Crystal record: Mn2W7 (P-3m1)

Mn2W7 was derived from V2W7 (P-3m1; itself a constructed crystal) by replacing V by Hf, then replacing Hf by Mn.

How was it computed?
VASP relaxed the cell in r2SCAN, with PBE PAW potentials (Mn_pv, W_sv), a 500 eV cutoff, Gaussian smearing of 0.1 eV. That geometry also served for PBEsol+SOC (VASP). A copy was also relaxed with PBEsol (VASP) and the machine-learned potential PET-OMat-S.

Computing times, on virtual CPUs of a shared AMD EPYC server
Method | k-points | One run
r2SCAN (VASP) | 8×8×4 | not given
PBEsol (VASP) | 8×8×4 | not given
PBEsol+SOC (VASP) | 8×8×4 | not given
SCAN (VASP) | 8×8×4 | not given
PET-OMat-S | n/a | under 1 s on 1 CPU
PBEsol+DMFT (w2dynamics) | 8×8×4 | 8.3 min on 8 CPUs
One run is the wall time to compute the 9-atom cell from scratch, at fixed geometry with those k-points, plus any analysis of its bands, orbitals and charges, which differs between methods. DMFT's k-points and times are for primitive cells, which can have fewer atoms, and one run covers its bands and all the iterations of its loop.

r2SCAN tends to overstate a metal's moments. The formation energy's elemental references include antiferromagnetic fcc Mn. The density of states is a broadened average over interpolated bands, and can be 20% or more from the value at the Fermi level itself. The spins were started parallel, and another order may lie lower.

Where are the atoms?
Trigonal, P-3m1 (No. 164), with a = 4.432 Å, c = 8.116 Å
Mn 2d (1/3, 2/3, 0.220)
W 1a (0, 0, 0), 2c (0, 0, 0.335), 2d (2/3, 1/3, 0.440), 2d (2/3, 1/3, 0.112)

What is known of its stability?
At 0 K, PET-OMat-S finds no imaginary vibration in a supercell of 36 atoms. In r2SCAN it is unstable against its elements.

What does the calculation predict?
Formation energy (eV/atom): r2SCAN gives 0.161, PBEsol gives 0.128, PET-OMat-S gives 0.114
Spin moment per atom (μB): r2SCAN gives 0.46, PBEsol gives 0.24, PBEsol+SOC gives 0.31
Volume per atom (Å³): r2SCAN gives 15.34, PBEsol gives 14.73, PET-OMat-S gives 15.08
Bulk modulus (GPa): PET-OMat-S gives 254
Density of states at E_F (states/eV per atom): r2SCAN gives 0.78, PBEsol gives 1.00, PBEsol+SOC gives 1.02

It has no band gap in r2SCAN, and the states at the Fermi level are mainly W d and Mn d. Dynamical mean-field theory (PBEsol+DMFT in w2dynamics; U = 6 eV and J = 0.76 eV on Mn d) describes the paramagnet at 600 K. Such results depend on U and J. The paramagnet is a metal whose quasiparticles are damped, so its mass enhancement is rough. It has a mass enhancement of 2.1 and unscreened d moments of up to 1.5 μB.